Relaxed crystal structures

KZnSeF (P4/nmm), relaxed in r2SCAN+rVV10:
{"group": "P4/nmm", "origin": 2, "cell": {"a": 4.33, "c": 8.861}, "sites": [["K", "2c", 0.25, 0.25, 0.1216], ["Zn", "2b", 0.75, 0.25, 0.5], ["Se", "2c", 0.25, 0.25, 0.6523], ["F", "2a", 0.75, 0.25, 0]]}

BaZn(BF4)F3 (P21), relaxed in r2SCAN+rVV10:
{"group": "P2_1", "cell": {"a": 4.129, "b": 6.406, "c": 9.574, "beta": 84.42}, "sites": [["Ba", "2a", 0.4438, 0.497, 0.2317], ["Zn", "2a", -0.0158, 0.007, 0.0879], ["B", "2a", 0.2189, 0.0345, 0.4086], ["F", "2a", 0.4901, 0.0352, 0.0609], ["F", "2a", -0.0462, 0.7265, 0.168], ["F", "2a", -0.0263, 0.3243, 0.0929], ["F", "2a", 0.0033, 0.099, 0.3107], ["F", "2a", 0.0534, -0.0073, 0.5404], ["F", "2a", 0.4365, 0.1968, 0.4234], ["F", "2a", 0.3866, 0.8606, 0.3546]]}

BaZn(BF4)F3 (P21/m), relaxed in r2SCAN+rVV10:
{"group": "P2_1/m", "cell": {"a": 4.03, "b": 5.766, "c": 10.841, "beta": 94.19}, "sites": [["Ba", "2e", 0.05, 0.25, 0.2492], ["Zn", "2e", 0.4874, 0.25, 0.9731], ["B", "2e", 0.2591, 0.25, 0.6137], ["F", "2e", 0.0395, 0.25, 0.7099], ["F", "2e", 0.0772, 0.25, 0.4993], ["F", "2e", 0.9943, 0.25, 0.9961], ["F", "4f", 0.4498, 0.0466, 0.6259], ["F", "4f", 0.4789, 0.5294, 0.8711]]}

BaZnGeF6 (P21/m), relaxed in r2SCAN+rVV10:
{"group": "P2_1/m", "cell": {"a": 4.007, "b": 5.797, "c": 11.35, "beta": 93.62}, "sites": [["Ba", "2e", 0.0422, 0.25, 0.2344], ["Zn", "2e", 0.4899, 0.25, 0.9721], ["Ge", "2e", 0.1944, 0.25, 0.5769], ["F", "2e", 0.0107, 0.25, 0.7209], ["F", "2e", 0.9958, 0.25, 0.9962], ["F", "4f", 0.4563, 0.0017, 0.6303], ["F", "4f", 0.4813, 0.5299, 0.8773]]}

BaZnAlF7 (I4mm), relaxed in r2SCAN+rVV10:
{"group": "I4mm", "cell": {"a": 3.798, "c": 16.499}, "sites": [["Ba", "2a", 0, 0, 0.497], ["Al", "2a", 0, 0, 0.1495], ["Zn", "2a", 0, 0, 0.8335], ["F", "2a", 0, 0, 0.0319], ["F", "2a", 0, 0, 0.2505], ["F", "2a", 0, 0, 0.7252], ["F", "4b", 0, 0.5, 0.1247], ["F", "4b", 0, 0.5, 0.8889]]}

BaZnF4 (Cmcm), relaxed in r2SCAN+rVV10:
{"group": "Cmcm", "cell": {"a": 4.023, "b": 20.43, "c": 4.104}, "sites": [["Ba", "4c", 0, 0.1715, 0.25], ["Zn", "4c", 0, 0.4456, 0.25], ["F", "4c", 0, 0.3505, 0.25], ["F", "4c", 0, 0.5461, 0.25], ["F", "4c", 0, 0.7497, 0.25], ["F", "4c", 0, 0.9365, 0.25]]}
